Relaxed structures from a DFT study of Co(CO)4 adsorbed on Co/Si-terminated CoSi2(110)

They can include metastable forms and reference structures, such as a clean host or a free molecule. Learned potentials proposed many of the starting structures, and made any amorphous part.

A slab (C4Co31O4Si60), relaxed in rev-vdW-DF2 with the first 54 atoms held:
99
Lattice="11.3475 0 0 -3.7825 10.6985 0 0 0 25" pbc="T T F"
Co 0 0 6
Si 6.935 0.446 6
Si 9.456 1.337 6
Co 5.043 1.783 6
Si 0.63 2.229 6
Si 3.152 3.12 6
Co -1.261 3.566 6
Si 5.674 4.012 6
Si 8.195 4.904 6
Co 3.783 5.349 6
Si -0.63 5.795 6
Si 1.891 6.687 6
Co -2.522 7.132 6
Si 4.413 7.578 6
Si 6.935 8.47 6
Co 2.522 8.915 6
Si -1.891 9.361 6
Si 0.63 10.253 6
Si 1.261 0.446 7.891
Co 8.195 0.892 7.891
Si 3.783 1.337 7.891
Si 6.304 2.229 7.891
Co 1.891 2.675 7.891
Si 8.826 3.12 7.891
Si 0 4.012 7.891
Co 6.935 4.458 7.891
Si 2.522 4.904 7.891
Si 5.043 5.795 7.891
Co 0.63 6.241 7.891
Si 7.565 6.687 7.891
Si -1.261 7.578 7.891
Co 5.674 8.024 7.891
Si 1.261 8.47 7.891
Si 3.782 9.361 7.891
Co -0.63 9.807 7.891
Si 6.304 10.253 7.891
Co 0 0 9.783
Si 6.935 0.446 9.783
Si 9.456 1.337 9.783
Co 5.043 1.783 9.783
Si 0.63 2.229 9.783
Si 3.152 3.12 9.783
Co -1.261 3.566 9.783
Si 5.674 4.012 9.783
Si 8.195 4.904 9.783
Co 3.783 5.349 9.783
Si -0.63 5.795 9.783
Si 1.891 6.687 9.783
Co -2.522 7.132 9.783
Si 4.413 7.578 9.783
Si 6.935 8.47 9.783
Co 2.522 8.915 9.783
Si -1.891 9.361 9.783
Si 0.63 10.253 9.783
Co 8.185 0.885 11.648
Co 1.898 2.674 11.612
Co 6.934 4.47 11.62
Co 0.632 6.248 11.617
Si 1.234 0.453 11.7
Si 3.797 1.353 11.705
Si 6.29 2.242 11.701
Si 8.827 3.128 11.661
Si -0.001 4.011 11.661
Si 2.528 4.904 11.701
Si 5.026 5.775 11.704
Si 7.606 6.682 11.723
Si -1.281 7.562 11.718
Co 5.681 8.018 11.71
Si 1.271 8.47 11.702
Si 3.765 9.356 11.7
Co -0.64 9.812 11.682
Si 6.319 10.265 11.692
Si 6.918 0.452 13.533
Si 9.469 1.38 13.488
Si 0.643 2.282 13.523
Co -1.26 3.579 13.512
Si 8.178 4.852 13.536
Si -0.571 5.772 13.53
Si 4.347 7.536 13.515
Si 6.95 8.464 13.499
Si -1.847 9.367 13.531
Si 0.649 10.281 13.545
Co -0.008 0.037 13.646
Co 5.035 1.819 13.582
Si 3.073 3.081 13.565
Si 5.738 4.045 13.567
Co 3.779 5.309 13.581
Si 1.848 6.653 13.571
Co 2.512 8.909 13.578
Co -2.497 7.111 13.736
Co 8.144 9.052 15.41
C -0.067 0.204 15.53
C -2.337 6.683 15.459
O -0.306 0.888 16.453
O -2.169 6.215 16.51
C 6.889 8.394 16.491
C -1.837 9.332 16.521
O 6.101 7.982 17.22
O -0.983 9.508 17.27

A slab (C4Co31O4Si60), relaxed in rev-vdW-DF2 with the first 54 atoms held:
99
Lattice="11.3475 0 0 -3.7825 10.6985 0 0 0 25" pbc="T T F"
Co 0 0 6
Si 6.935 0.446 6
Si 9.456 1.337 6
Co 5.043 1.783 6
Si 0.63 2.229 6
Si 3.152 3.12 6
Co -1.261 3.566 6
Si 5.674 4.012 6
Si 8.195 4.904 6
Co 3.783 5.349 6
Si -0.63 5.795 6
Si 1.891 6.687 6
Co -2.522 7.132 6
Si 4.413 7.578 6
Si 6.935 8.47 6
Co 2.522 8.915 6
Si -1.891 9.361 6
Si 0.63 10.253 6
Si 1.261 0.446 7.891
Co 8.195 0.892 7.891
Si 3.783 1.337 7.891
Si 6.304 2.229 7.891
Co 1.891 2.675 7.891
Si 8.826 3.12 7.891
Si 0 4.012 7.891
Co 6.935 4.458 7.891
Si 2.522 4.904 7.891
Si 5.043 5.795 7.891
Co 0.63 6.241 7.891
Si 7.565 6.687 7.891
Si -1.261 7.578 7.891
Co 5.674 8.024 7.891
Si 1.261 8.47 7.891
Si 3.782 9.361 7.891
Co -0.63 9.807 7.891
Si 6.304 10.253 7.891
Co 0 0 9.783
Si 6.935 0.446 9.783
Si 9.456 1.337 9.783
Co 5.043 1.783 9.783
Si 0.63 2.229 9.783
Si 3.152 3.12 9.783
Co -1.261 3.566 9.783
Si 5.674 4.012 9.783
Si 8.195 4.904 9.783
Co 3.783 5.349 9.783
Si -0.63 5.795 9.783
Si 1.891 6.687 9.783
Co -2.522 7.132 9.783
Si 4.413 7.578 9.783
Si 6.935 8.47 9.783
Co 2.522 8.915 9.783
Si -1.891 9.361 9.783
Si 0.63 10.253 9.783
Co 8.21 0.887 11.612
Co 1.878 2.725 11.626
Co 0.643 6.191 11.626
Co 5.659 8.028 11.612
Co -0.63 9.807 11.639
Si 1.247 0.478 11.69
Si 3.758 1.353 11.668
Si 6.309 2.194 11.671
Si 8.84 3.125 11.74
Co 6.934 4.458 11.683
Si 5.029 5.791 11.74
Si 7.56 6.722 11.671
Si -1.237 7.563 11.667
Si 1.275 8.438 11.69
Si 3.759 9.365 11.69
Si 6.328 10.25 11.69
Si -0.072 3.988 11.787
Si 2.593 4.928 11.786
Si 6.941 0.432 13.544
Si 9.392 1.235 13.527
Co 5.011 1.753 13.507
Si 5.724 3.932 13.545
Si 8.145 4.984 13.545
Co -2.489 7.163 13.507
Si 4.478 7.682 13.528
Si 6.927 8.484 13.544
Si -1.904 9.392 13.523
Si 0.643 10.223 13.522
Co 0.003 0.037 13.565
Si 0.693 2.262 13.595
Si 3.1 3.057 13.583
Si -0.579 5.859 13.583
Si 1.828 6.654 13.594
Co 2.519 8.879 13.565
Co 10.019 3.525 13.732
Co 3.85 5.392 13.732
C 8.678 3.827 15.249
C 5.189 5.091 15.246
Co 6.934 4.461 15.574
O 9.704 3.546 15.832
O 4.164 5.371 15.831
C 6.443 3.132 16.677
C 7.424 5.798 16.667
O 6.157 2.266 17.374
O 7.706 6.671 17.357

A slab (C4Co31O4Si60), relaxed in rev-vdW-DF2 with the first 54 atoms held:
99
Lattice="11.3475 0 0 -3.7825 10.6985 0 0 0 25" pbc="T T F"
Co 0 0 6
Si 6.935 0.446 6
Si 9.456 1.337 6
Co 5.043 1.783 6
Si 0.63 2.229 6
Si 3.152 3.12 6
Co -1.261 3.566 6
Si 5.674 4.012 6
Si 8.195 4.904 6
Co 3.783 5.349 6
Si -0.63 5.795 6
Si 1.891 6.687 6
Co -2.522 7.132 6
Si 4.413 7.578 6
Si 6.935 8.47 6
Co 2.522 8.915 6
Si -1.891 9.361 6
Si 0.63 10.253 6
Si 1.261 0.446 7.891
Co 8.195 0.892 7.891
Si 3.783 1.337 7.891
Si 6.304 2.229 7.891
Co 1.891 2.675 7.891
Si 8.826 3.12 7.891
Si 0 4.012 7.891
Co 6.935 4.458 7.891
Si 2.522 4.904 7.891
Si 5.043 5.795 7.891
Co 0.63 6.241 7.891
Si 7.565 6.687 7.891
Si -1.261 7.578 7.891
Co 5.674 8.024 7.891
Si 1.261 8.47 7.891
Si 3.782 9.361 7.891
Co -0.63 9.807 7.891
Si 6.304 10.253 7.891
Co 0 0 9.783
Si 6.935 0.446 9.783
Si 9.456 1.337 9.783
Co 5.043 1.783 9.783
Si 0.63 2.229 9.783
Si 3.152 3.12 9.783
Co -1.261 3.566 9.783
Si 5.674 4.012 9.783
Si 8.195 4.904 9.783
Co 3.783 5.349 9.783
Si -0.63 5.795 9.783
Si 1.891 6.687 9.783
Co -2.522 7.132 9.783
Si 4.413 7.578 9.783
Si 6.935 8.47 9.783
Co 2.522 8.915 9.783
Si -1.891 9.361 9.783
Si 0.63 10.253 9.783
Co 6.946 4.467 11.605
Co 0.63 6.24 11.618
Co 5.662 8.014 11.605
Si 1.283 0.433 11.66
Co 8.195 0.891 11.684
Si 3.761 1.35 11.661
Si 6.285 2.262 11.669
Co 1.848 2.696 11.661
Si 8.841 3.124 11.737
Si 2.527 4.93 11.698
Si 5.031 5.779 11.69
Si 7.578 6.702 11.69
Si -1.266 7.551 11.698
Si 3.767 9.357 11.736
Co -0.587 9.786 11.661
Si 6.323 10.219 11.669
Si -0.068 4.024 11.768
Si 1.329 8.457 11.767
Si 6.921 0.541 13.541
Si 9.47 1.24 13.54
Co 4.992 1.811 13.515
Si 0.615 2.187 13.522
Si 3.148 3.158 13.515
Si 5.69 4.05 13.547
Si 8.074 4.943 13.53
Si 4.536 7.538 13.53
Si 6.919 8.431 13.546
Si -1.886 9.323 13.516
Si 0.646 10.294 13.522
Co -3.73 10.67 13.514
Co 3.773 5.373 13.574
Si -0.559 5.827 13.6
Si 1.819 6.652 13.6
Co -2.512 7.108 13.574
Co 10.012 3.564 13.719
Co 2.597 8.915 13.718
C 9.15 2.484 15.239
C 3.457 9.992 15.236
Co 8.199 0.886 15.562
O 9.747 3.356 15.83
O 2.854 9.125 15.829
C 9.417 0.142 16.65
C 6.991 1.615 16.672
O 6.396 10.325 17.337
O 6.236 2.118 17.375
